Crystal record: Rh2In9 (P21/c)

The starting structure is a guess, made by putting other elements into another crystal's structure, and relaxing or resizing it with learned potentials.

How was it computed?
r2SCAN: meta-GGA DFT (our DFT code), gave the structure
PBEsol: plane-wave DFT (our DFT code), relaxed for itself
PET-OMAD-S: machine-learned potential, relaxed for itself
BEEF-vdW: plane-wave DFT (VASP), at the r2SCAN geometry

Computing times, on virtual CPUs of a shared AMD EPYC server
Method | k-points | One run
r2SCAN (our DFT code) | 4×4×3 | 89 s on 2 CPUs
r2SCAN (VASP) | 4×4×3 | not given
PBEsol (our DFT code) | 4×4×3 | 59 s on 2 CPUs
BEEF-vdW (VASP) | 4×4×3 | not given
HSE06 (our DFT code) | 4×4×3 | 85 s on 8 CPUs
PET-OMAD-S | n/a | under 1 s on 1 CPU
One run is the wall time to compute the 22-atom cell from scratch, at fixed geometry with those k-points, plus any analysis of its bands, orbitals and charges, which differs between methods.

BEEF-vdW is a GGA with nonlocal correlation for dispersion forces, fitted with surface chemistry in mind. The density of states is a broadened average over interpolated bands, and can be 20% or more from the value at the Fermi level itself.

Where are the atoms?
data_Rh2In9
_symmetry_space_group_name_H-M 'P21/c'
_symmetry_Int_Tables_number 14
_cell_length_a 7.03
_cell_length_b 7.06
_cell_length_c 9.729
_cell_angle_alpha 90
_cell_angle_beta 93.04
_cell_angle_gamma 90
loop_
_atom_site_label
_atom_site_fract_x
_atom_site_fract_y
_atom_site_fract_z
Rh1 0.2607 0.3757 0.3332
In1 0 0 0
In2 0.0909 0.708 0.2285
In3 0.2097 0.3828 0.0472
In4 0.6059 0.1935 0.0044
In5 0.4061 0.0232 0.2718

What does the calculation predict?
Property | Method and value
Formation energy (eV/atom) | r2SCAN gives −0.286, PBEsol gives −0.236, PET-OMAD-S gives −0.238
Volume per atom (Å³) | r2SCAN gives 21.91, PBEsol gives 21.44, PET-OMAD-S gives 21.45
Bulk modulus (GPa) | PBEsol gives 78, PET-OMAD-S gives 75
Density of states within 0.4 eV of E_F (states/eV per atom) | r2SCAN gives 0.29, PBEsol gives 0.32, BEEF-vdW gives 0.33
Highest phonon at Γ (cm⁻¹) | PBEsol gives 226, PET-OMAD-S gives 218

It has no band gap in r2SCAN, and the states at the Fermi level are mainly In p and Rh d. It has none in HSE06 either.

What is known of its stability?
At 0 K, PBEsol finds no imaginary vibration at the zone centre.